Relaxed structures from a DFT study of S on Si's site at the antiphase boundary on (110) in SiC (F-43m)

They can include metastable forms and reference structures, such as a clean host or a free molecule. Learned potentials proposed many of the starting structures, and made any amorphous part.

A guest at one site (C176SSi175), relaxed in r2SCAN:
352
Lattice="6.1609 -8.7129 0 6.1609 8.7129 0 0 0 34.0665" pbc="T T T"
Si 4.621 -6.328 0.673
Si 7.701 -6.328 0.673
C 6.161 -5.238 0.68
Si 1.54 -1.972 0.672
Si 4.621 -1.972 0.673
Si 7.701 -1.972 0.673
Si 10.782 -1.972 0.672
C 3.081 -0.882 0.679
C 6.161 -0.882 0.679
C 9.242 -0.882 0.679
Si 4.621 2.385 0.672
Si 7.701 2.385 0.672
C 3.081 3.475 0.679
C 6.161 3.474 0.679
C 9.242 3.475 0.679
C 6.161 7.831 0.679
Si 6.161 -8.504 2.224
Si 3.081 -4.147 2.224
Si 6.161 -4.147 2.224
Si 9.242 -4.147 2.224
C 4.621 -3.059 2.208
C 7.701 -3.059 2.208
Si 3.081 0.209 2.224
Si 6.161 0.209 2.224
Si 9.242 0.209 2.224
C 1.541 1.297 2.207
C 4.621 1.297 2.207
C 7.701 1.297 2.207
C 10.782 1.297 2.207
Si 6.161 4.566 2.224
C 4.621 5.653 2.207
C 7.701 5.653 2.207
Si 4.621 -6.327 3.741
Si 7.702 -6.327 3.741
Si 1.541 -1.971 3.74
Si 4.621 -1.971 3.741
Si 7.701 -1.971 3.741
Si 10.782 -1.971 3.741
Si 4.621 2.385 3.741
Si 7.701 2.385 3.741
C 6.161 -5.24 3.778
C 3.081 -0.884 3.777
C 6.161 -0.884 3.777
C 9.242 -0.884 3.777
C 3.081 3.473 3.777
C 6.161 3.473 3.777
C 9.242 3.473 3.777
C 6.161 7.829 3.777
Si 6.161 -8.5 5.329
Si 3.081 -4.144 5.329
Si 6.161 -4.144 5.331
Si 9.242 -4.144 5.329
C 4.621 -3.063 5.256
C 7.702 -3.063 5.256
Si 3.081 0.213 5.329
Si 6.161 0.213 5.33
Si 9.242 0.213 5.329
C 1.541 1.294 5.255
C 4.621 1.294 5.255
C 7.702 1.294 5.255
C 10.782 1.294 5.255
Si 6.161 4.569 5.329
C 4.621 5.651 5.254
C 7.701 5.651 5.254
Si 4.621 -6.338 6.78
Si 7.702 -6.338 6.78
Si 1.54 -1.982 6.779
Si 4.621 -1.982 6.781
Si 7.701 -1.982 6.781
Si 10.782 -1.982 6.779
Si 4.621 2.374 6.779
Si 7.701 2.374 6.779
C 6.161 -5.245 6.915
C 3.081 -0.888 6.911
C 6.161 -0.888 6.911
C 9.242 -0.888 6.911
C 3.081 3.468 6.91
C 6.161 3.468 6.91
C 9.241 3.468 6.91
C 6.161 7.825 6.909
C 6.161 -4.558 8.405
C 3.082 -0.203 8.399
C 6.161 -0.203 8.399
C 9.241 -0.203 8.399
C 3.081 4.154 8.398
C 6.161 4.154 8.397
C 9.242 4.154 8.398
C 6.161 8.511 8.397
Si 4.621 -3.465 8.528
Si 7.702 -3.465 8.528
Si 1.541 0.892 8.525
Si 4.622 0.892 8.526
Si 7.701 0.892 8.526
Si 10.781 0.892 8.525
Si 4.621 5.248 8.525
Si 7.701 5.248 8.525
Si 6.161 -5.664 9.983
Si 3.082 -1.306 9.977
Si 6.161 -1.305 9.979
Si 9.241 -1.306 9.977
Si 3.083 3.053 9.975
Si 6.161 3.053 9.976
Si 9.24 3.053 9.975
Si 6.161 7.407 9.973
C 4.622 -2.386 10.057
C 7.7 -2.386 10.057
C 1.542 1.972 10.053
C 4.622 1.971 10.053
C 7.701 1.971 10.053
C 10.781 1.972 10.053
C 4.621 6.329 10.051
C 7.702 6.329 10.051
C 3.085 -0.21 11.535
C 6.161 -0.209 11.535
C 9.238 -0.21 11.535
C 3.081 4.151 11.531
C 6.161 4.151 11.529
C 9.241 4.151 11.531
C 6.161 8.506 11.528
C 6.161 -4.56 11.552
Si 4.618 -3.475 11.568
Si 7.705 -3.475 11.568
Si 1.543 0.876 11.556
Si 4.623 0.882 11.564
Si 7.699 0.882 11.564
Si 10.78 0.876 11.556
Si 4.623 5.239 11.561
Si 7.7 5.239 11.561
Si 6.161 -5.689 13.064
C 4.629 -2.395 13.112
C 7.694 -2.395 13.112
Si 3.077 -1.3 13.086
Si 6.161 -1.297 13.087
Si 9.246 -1.3 13.086
C 1.543 1.972 13.094
C 4.621 1.972 13.098
C 7.701 1.972 13.098
C 10.78 1.972 13.094
Si 3.088 3.058 13.076
Si 6.161 3.059 13.078
Si 9.235 3.058 13.076
C 4.621 6.328 13.098
C 7.701 6.328 13.098
Si 6.161 7.409 13.072
Si 4.589 -3.457 14.65
Si 7.734 -3.457 14.65
C 3.073 -0.191 14.636
C 6.161 -0.201 14.628
C 9.25 -0.191 14.636
Si 1.528 0.879 14.6
Si 4.621 0.893 14.629
Si 7.701 0.893 14.629
Si 10.795 0.879 14.6
C 3.084 4.153 14.624
C 6.161 4.151 14.624
C 9.238 4.153 14.624
Si 4.63 5.248 14.629
Si 7.693 5.248 14.629
C 6.161 8.509 14.624
C 6.161 -4.604 14.69
S 6.161 -5.674 16.168
C 4.617 -2.375 16.168
C 7.705 -2.375 16.168
Si 3.069 -1.291 16.168
Si 6.161 -1.287 16.168
Si 9.253 -1.291 16.168
C 1.489 2.019 16.168
C 4.61 1.974 16.168
C 7.712 1.974 16.168
C 10.834 2.019 16.168
Si 3.103 3.092 16.168
Si 6.161 3.066 16.168
Si 9.219 3.092 16.168
C 4.623 6.331 16.168
C 7.699 6.331 16.168
Si 6.161 7.411 16.168
C 6.161 -4.604 17.646
Si 4.589 -3.457 17.686
Si 7.734 -3.457 17.686
C 3.073 -0.191 17.7
C 6.161 -0.201 17.708
C 9.25 -0.191 17.7
Si 1.528 0.879 17.736
Si 4.621 0.893 17.706
Si 7.701 0.893 17.707
Si 10.794 0.879 17.736
C 3.084 4.153 17.712
C 6.161 4.151 17.712
C 9.238 4.153 17.712
Si 4.63 5.248 17.706
Si 7.693 5.248 17.706
C 6.161 8.509 17.711
C 4.628 -2.395 19.224
C 7.694 -2.395 19.224
Si 6.161 -1.297 19.249
C 1.543 1.972 19.242
C 4.621 1.972 19.238
C 7.701 1.972 19.238
C 10.779 1.972 19.242
C 4.621 6.328 19.238
C 7.701 6.328 19.238
Si 6.161 -5.689 19.272
Si 3.076 -1.3 19.25
Si 9.246 -1.3 19.25
Si 3.088 3.058 19.26
Si 6.161 3.059 19.258
Si 9.235 3.058 19.26
Si 6.161 7.409 19.264
C 6.161 -4.56 20.784
Si 4.617 -3.475 20.768
Si 7.705 -3.475 20.768
C 3.084 -0.21 20.801
C 6.161 -0.209 20.801
C 9.238 -0.21 20.801
Si 1.543 0.876 20.78
Si 4.623 0.882 20.772
Si 7.699 0.882 20.772
Si 10.78 0.876 20.78
C 3.081 4.151 20.805
C 6.161 4.151 20.806
C 9.241 4.151 20.805
Si 4.622 5.239 20.775
Si 7.7 5.239 20.775
C 6.161 8.506 20.807
C 4.622 -2.386 22.279
C 7.7 -2.386 22.279
C 1.542 1.972 22.283
C 4.621 1.971 22.283
C 7.701 1.971 22.283
C 10.78 1.972 22.283
C 4.62 6.329 22.285
C 7.702 6.329 22.285
Si 6.161 -5.664 22.353
Si 3.082 -1.306 22.359
Si 6.161 -1.305 22.357
Si 9.24 -1.306 22.359
Si 3.083 3.053 22.361
Si 6.161 3.053 22.36
Si 9.239 3.053 22.361
Si 6.161 7.407 22.363
Si 4.621 -3.464 23.808
Si 7.702 -3.465 23.808
Si 1.541 0.892 23.811
Si 4.621 0.892 23.81
Si 7.701 0.892 23.81
Si 10.781 0.892 23.811
Si 4.621 5.248 23.811
Si 7.701 5.248 23.811
C 6.161 -4.558 23.931
C 3.081 -0.203 23.937
C 6.161 -0.203 23.936
C 9.241 -0.203 23.937
C 3.081 4.154 23.938
C 6.161 4.154 23.939
C 9.242 4.154 23.938
C 6.161 8.511 23.939
C 6.161 -5.245 25.421
C 3.081 -0.888 25.425
C 6.161 -0.888 25.425
C 9.241 -0.888 25.425
C 3.081 3.468 25.426
C 6.161 3.468 25.426
C 9.241 3.468 25.426
C 6.161 7.825 25.427
Si 4.62 -6.338 25.556
Si 7.702 -6.338 25.556
Si 1.54 -1.982 25.557
Si 4.621 -1.982 25.555
Si 7.701 -1.982 25.555
Si 10.782 -1.982 25.557
Si 4.621 2.374 25.556
Si 7.701 2.374 25.556
Si 6.161 -8.5 27.007
Si 3.08 -4.144 27.007
Si 6.161 -4.144 27.005
Si 9.242 -4.144 27.007
Si 3.081 0.213 27.007
Si 6.161 0.213 27.006
Si 9.241 0.213 27.007
Si 6.161 4.569 27.007
C 4.621 -3.063 27.08
C 7.701 -3.063 27.08
C 1.54 1.294 27.081
C 4.621 1.294 27.081
C 7.701 1.294 27.081
C 10.782 1.294 27.081
C 4.621 5.651 27.082
C 7.701 5.651 27.082
Si 4.621 -6.327 28.595
Si 7.701 -6.327 28.595
C 6.161 -5.24 28.558
Si 1.54 -1.971 28.595
Si 4.621 -1.971 28.595
Si 7.701 -1.971 28.595
Si 10.782 -1.971 28.595
C 3.081 -0.884 28.559
C 6.161 -0.884 28.559
C 9.242 -0.884 28.559
Si 4.621 2.385 28.595
Si 7.701 2.385 28.595
C 3.081 3.473 28.559
C 6.161 3.473 28.559
C 9.242 3.473 28.559
C 6.161 7.829 28.559
Si 6.161 -8.504 30.112
Si 3.081 -4.147 30.112
Si 6.161 -4.147 30.111
Si 9.242 -4.147 30.112
C 4.621 -3.059 30.128
C 7.701 -3.059 30.128
Si 3.081 0.209 30.112
Si 6.161 0.209 30.112
Si 9.242 0.209 30.112
C 1.54 1.297 30.129
C 4.621 1.297 30.129
C 7.701 1.297 30.129
C 10.782 1.297 30.129
Si 6.161 4.566 30.112
C 4.621 5.654 30.129
C 7.701 5.654 30.129
Si 4.621 -6.328 31.663
Si 7.701 -6.328 31.663
C 6.161 -5.238 31.656
Si 1.54 -1.972 31.664
Si 4.621 -1.972 31.663
Si 7.701 -1.972 31.663
Si 10.782 -1.972 31.664
C 3.081 -0.882 31.657
C 6.161 -0.882 31.656
C 9.242 -0.882 31.657
Si 4.621 2.385 31.663
Si 7.701 2.385 31.663
C 3.081 3.475 31.657
C 6.161 3.474 31.657
C 9.242 3.475 31.657
C 6.161 7.831 31.657
Si 6.161 -8.505 33.201
Si 3.081 -4.148 33.201
Si 6.161 -4.148 33.201
Si 9.242 -4.148 33.201
C 4.621 -3.06 33.201
C 7.701 -3.06 33.201
Si 3.081 0.208 33.201
Si 6.161 0.208 33.201
Si 9.242 0.208 33.201
C 1.54 1.297 33.201
C 4.621 1.297 33.201
C 7.701 1.297 33.201
C 10.782 1.297 33.201
Si 6.161 4.564 33.201
C 4.621 5.653 33.201
C 7.701 5.653 33.201

A guest at one site (C176SSi175), relaxed in r2SCAN:
352
Lattice="6.1609 -8.7129 0 6.1609 8.7129 0 0 0 34.0665" pbc="T T T"
Si 4.631 -6.32 0.673
Si 7.716 -6.315 0.687
C 6.172 -5.231 0.686
Si 1.552 -1.962 0.674
Si 4.632 -1.963 0.678
Si 7.713 -1.965 0.676
Si 10.794 -1.963 0.669
C 3.092 -0.871 0.688
C 6.172 -0.875 0.684
C 9.253 -0.875 0.677
Si 4.633 2.394 0.678
Si 7.712 2.392 0.672
C 3.093 3.484 0.689
C 6.174 3.482 0.679
C 9.253 3.482 0.681
C 6.175 7.842 0.682
Si 6.178 -8.489 2.225
Si 3.092 -4.141 2.225
Si 6.173 -4.138 2.226
Si 9.258 -4.137 2.238
C 4.631 -3.05 2.215
C 7.712 -3.053 2.212
Si 3.099 0.222 2.232
Si 6.173 0.218 2.228
Si 9.252 0.215 2.22
C 1.559 1.312 2.239
C 4.635 1.309 2.215
C 7.714 1.304 2.205
C 10.795 1.304 2.206
Si 6.173 4.573 2.223
C 4.635 5.662 2.196
C 7.716 5.663 2.208
Si 4.628 -6.327 3.74
Si 1.555 -1.961 3.74
Si 4.638 -1.963 3.75
Si 7.715 -1.965 3.746
Si 10.806 -1.953 3.715
Si 7.712 2.391 3.739
Si 7.726 -6.292 3.764
C 6.174 -5.238 3.783
C 3.091 -0.863 3.791
C 6.171 -0.873 3.783
C 9.254 -0.881 3.766
Si 4.633 2.403 3.75
C 3.102 3.494 3.808
C 6.178 3.481 3.774
C 9.256 3.476 3.775
C 6.18 7.844 3.761
C 7.711 1.296 5.248
C 10.777 1.287 5.249
C 4.669 5.695 5.209
C 7.728 5.658 5.246
Si 6.127 -8.533 5.329
Si 3.099 -4.145 5.326
Si 6.2 -4.141 5.316
C 4.646 -3.071 5.263
C 7.722 -3.058 5.261
Si 3.111 0.223 5.349
Si 6.165 0.227 5.337
Si 9.236 0.201 5.321
C 1.497 1.276 5.295
C 4.622 1.327 5.277
Si 6.186 4.58 5.326
Si 9.301 -4.099 5.38
S 7.568 -6.497 6.837
Si 4.591 -6.377 6.784
Si 1.543 -1.989 6.773
Si 4.63 -1.979 6.78
Si 7.703 -1.983 6.783
Si 10.782 -1.993 6.764
Si 7.746 2.367 6.776
Si 4.676 2.455 6.796
C 6.119 -5.277 6.928
C 3.081 -0.887 6.901
C 6.163 -0.884 6.911
C 9.24 -0.893 6.901
C 6.258 3.467 6.901
C 9.27 3.471 6.905
C 6.159 7.814 6.909
C 3.477 3.82 6.999
C 6.149 -4.589 8.367
C 3.05 -0.165 8.357
C 6.141 -0.192 8.39
C 9.225 -0.224 8.395
C 6.162 4.146 8.379
C 9.232 4.147 8.39
C 6.126 8.474 8.402
Si 4.603 -3.474 8.509
Si 7.69 -3.48 8.528
Si 4.609 0.923 8.509
Si 7.697 0.884 8.523
Si 10.754 0.865 8.534
C 3.051 4.168 8.451
Si 4.589 5.215 8.47
Si 7.688 5.242 8.522
Si 1.469 0.815 8.565
Si 6.135 -5.672 9.966
C 4.609 -2.385 10.029
C 7.676 -2.389 10.045
Si 3.064 -1.299 9.969
Si 6.15 -1.297 9.969
Si 9.235 -1.33 9.969
C 1.516 1.954 10.007
C 4.604 1.973 10.048
C 7.688 1.965 10.046
C 10.763 1.958 10.046
Si 9.224 3.046 9.972
Si 3.062 3.056 9.966
Si 6.149 3.054 9.966
C 4.615 6.305 10.038
C 7.696 6.325 10.045
Si 6.135 7.376 9.986
C 6.143 -4.571 11.511
C 3.068 -0.209 11.518
C 6.145 -0.209 11.523
C 9.226 -0.221 11.52
Si 1.52 0.865 11.549
C 3.058 4.138 11.525
C 6.15 4.143 11.521
C 9.229 4.144 11.52
C 6.145 8.494 11.524
Si 4.604 -3.479 11.552
Si 7.685 -3.484 11.553
Si 4.608 0.881 11.557
Si 7.689 0.872 11.557
Si 10.764 0.866 11.562
Si 4.604 5.224 11.55
Si 7.688 5.23 11.558
Si 6.144 -5.663 13.069
C 4.607 -2.392 13.086
C 7.685 -2.395 13.09
Si 3.067 -1.305 13.073
Si 6.148 -1.304 13.074
Si 9.228 -1.31 13.074
C 1.525 1.963 13.076
C 4.607 1.966 13.091
C 7.689 1.962 13.091
C 10.767 1.961 13.09
Si 3.066 3.053 13.073
Si 6.148 3.052 13.073
Si 9.228 3.051 13.075
C 4.605 6.313 13.09
C 7.688 6.32 13.09
Si 6.143 7.403 13.076
C 6.148 -4.571 14.614
Si 4.608 -3.48 14.622
Si 7.688 -3.481 14.624
C 3.068 -0.212 14.616
C 6.148 -0.213 14.618
C 9.229 -0.215 14.618
Si 1.526 0.875 14.618
Si 4.609 0.878 14.625
Si 7.69 0.876 14.625
Si 10.768 0.874 14.626
C 3.066 4.141 14.619
C 6.149 4.143 14.619
C 9.229 4.143 14.618
Si 4.607 5.231 14.624
Si 7.689 5.233 14.625
C 6.147 8.498 14.618
Si 6.149 -5.659 16.16
C 4.61 -2.391 16.16
C 7.69 -2.392 16.162
Si 3.069 -1.302 16.161
Si 6.15 -1.302 16.162
Si 9.23 -1.303 16.163
C 1.529 1.965 16.157
C 4.61 1.965 16.163
C 7.691 1.965 16.163
C 10.77 1.965 16.162
Si 3.069 3.054 16.162
Si 6.15 3.054 16.163
Si 9.23 3.054 16.163
C 4.61 6.32 16.163
C 7.69 6.322 16.163
Si 6.149 7.41 16.163
C 6.152 -4.568 17.705
Si 4.612 -3.478 17.699
Si 7.692 -3.478 17.7
C 3.071 -0.211 17.706
C 6.152 -0.211 17.707
C 9.232 -0.212 17.707
Si 1.531 0.878 17.698
Si 4.612 0.879 17.7
Si 7.692 0.878 17.701
Si 10.772 0.878 17.7
C 3.071 4.145 17.707
C 6.152 4.145 17.708
C 9.232 4.145 17.707
Si 4.611 5.234 17.701
Si 7.692 5.235 17.701
C 6.152 8.501 17.707
C 4.613 -2.389 19.235
C 7.694 -2.389 19.235
C 1.533 1.967 19.234
C 4.613 1.967 19.236
C 7.694 1.967 19.236
C 10.774 1.967 19.235
C 4.613 6.323 19.236
C 7.694 6.324 19.235
Si 6.153 -5.658 19.251
Si 3.073 -1.301 19.251
Si 6.154 -1.301 19.252
Si 9.234 -1.301 19.252
Si 3.073 3.055 19.252
Si 6.154 3.055 19.252
Si 9.234 3.055 19.252
Si 6.153 7.412 19.252
C 6.156 -4.564 20.804
Si 4.615 -3.476 20.769
Si 7.696 -3.477 20.769
C 3.075 -0.207 20.805
C 6.156 -0.207 20.805
C 9.236 -0.207 20.805
Si 1.535 0.88 20.769
Si 4.615 0.88 20.77
Si 7.696 0.88 20.77
Si 10.776 0.88 20.769
C 3.075 4.149 20.805
C 6.156 4.149 20.805
C 9.236 4.149 20.805
Si 4.615 5.236 20.77
Si 7.696 5.237 20.769
C 6.156 8.506 20.805
C 4.617 -2.384 22.283
C 7.698 -2.384 22.284
C 1.537 1.972 22.283
C 4.617 1.972 22.284
C 7.698 1.972 22.284
C 10.778 1.972 22.283
C 4.617 6.329 22.284
C 7.698 6.329 22.284
Si 6.158 -5.658 22.358
Si 3.077 -1.302 22.358
Si 6.158 -1.302 22.358
Si 9.238 -1.302 22.358
Si 3.077 3.054 22.358
Si 6.158 3.054 22.358
Si 9.238 3.055 22.358
Si 6.158 7.411 22.358
Si 4.619 -3.463 23.809
Si 7.7 -3.464 23.81
Si 1.539 0.893 23.809
Si 4.619 0.893 23.81
Si 7.7 0.893 23.809
Si 10.78 0.893 23.809
Si 4.619 5.249 23.809
Si 7.7 5.25 23.809
C 6.16 -4.557 23.94
C 3.079 -0.201 23.94
C 6.16 -0.201 23.94
C 9.24 -0.201 23.939
C 3.079 4.156 23.94
C 6.16 4.156 23.939
C 9.24 4.156 23.939
C 6.159 8.512 23.939
C 6.162 -5.243 25.427
C 3.081 -0.886 25.428
C 6.162 -0.887 25.427
C 9.242 -0.886 25.427
C 3.081 3.47 25.428
C 6.162 3.47 25.427
C 9.242 3.47 25.427
C 6.162 7.827 25.427
Si 4.622 -6.337 25.557
Si 7.702 -6.337 25.558
Si 1.541 -1.98 25.557
Si 4.622 -1.98 25.557
Si 7.702 -1.98 25.557
Si 10.783 -1.98 25.557
Si 4.622 2.376 25.557
Si 7.702 2.376 25.557
Si 6.164 -8.498 27.008
Si 3.083 -4.141 27.008
Si 6.164 -4.142 27.009
Si 9.244 -4.142 27.009
Si 3.083 0.215 27.009
Si 6.164 0.215 27.008
Si 9.244 0.215 27.008
Si 6.164 4.571 27.008
C 4.624 -3.06 27.084
C 7.704 -3.06 27.083
C 1.543 1.297 27.085
C 4.624 1.297 27.084
C 7.704 1.297 27.083
C 10.784 1.297 27.083
C 4.624 5.653 27.083
C 7.704 5.654 27.083
Si 4.625 -6.324 28.597
Si 7.706 -6.324 28.599
C 6.166 -5.237 28.563
Si 1.545 -1.967 28.597
Si 4.626 -1.967 28.598
Si 7.706 -1.968 28.597
Si 10.787 -1.967 28.596
C 3.085 -0.88 28.563
C 6.166 -0.88 28.562
C 9.246 -0.88 28.561
Si 4.626 2.389 28.597
Si 7.706 2.389 28.596
C 3.085 3.476 28.563
C 6.166 3.476 28.561
C 9.246 3.476 28.561
C 6.166 7.833 28.562
Si 6.168 -8.499 30.115
Si 3.087 -4.142 30.114
Si 6.168 -4.143 30.115
Si 9.248 -4.143 30.116
C 4.627 -3.055 30.133
C 7.708 -3.055 30.132
Si 3.087 0.214 30.116
Si 6.168 0.214 30.115
Si 9.248 0.214 30.113
C 1.547 1.302 30.135
C 4.628 1.302 30.132
C 7.708 1.302 30.13
C 10.788 1.302 30.131
Si 6.168 4.57 30.113
C 4.628 5.658 30.13
C 7.708 5.659 30.131
Si 4.629 -6.322 31.665
Si 7.71 -6.321 31.671
C 6.169 -5.233 31.661
Si 1.549 -1.965 31.666
Si 4.629 -1.966 31.667
Si 7.71 -1.966 31.666
Si 10.791 -1.966 31.663
C 3.089 -0.875 31.662
C 6.169 -0.876 31.66
C 9.25 -0.877 31.657
Si 4.63 2.391 31.667
Si 7.71 2.39 31.664
C 3.089 3.481 31.662
C 6.17 3.48 31.658
C 9.25 3.48 31.659
C 6.17 7.838 31.659
Si 6.172 -8.497 33.204
Si 3.09 -4.141 33.203
Si 6.171 -4.142 33.205
Si 9.252 -4.141 33.207
C 4.631 -3.052 33.207
C 7.711 -3.053 33.205
Si 3.091 0.216 33.208
Si 6.171 0.215 33.204
Si 9.251 0.214 33.201
C 1.551 1.305 33.215
C 4.631 1.305 33.206
C 7.711 1.303 33.202
C 10.792 1.304 33.203
Si 6.172 4.572 33.202
C 4.632 5.661 33.2
C 7.712 5.661 33.204
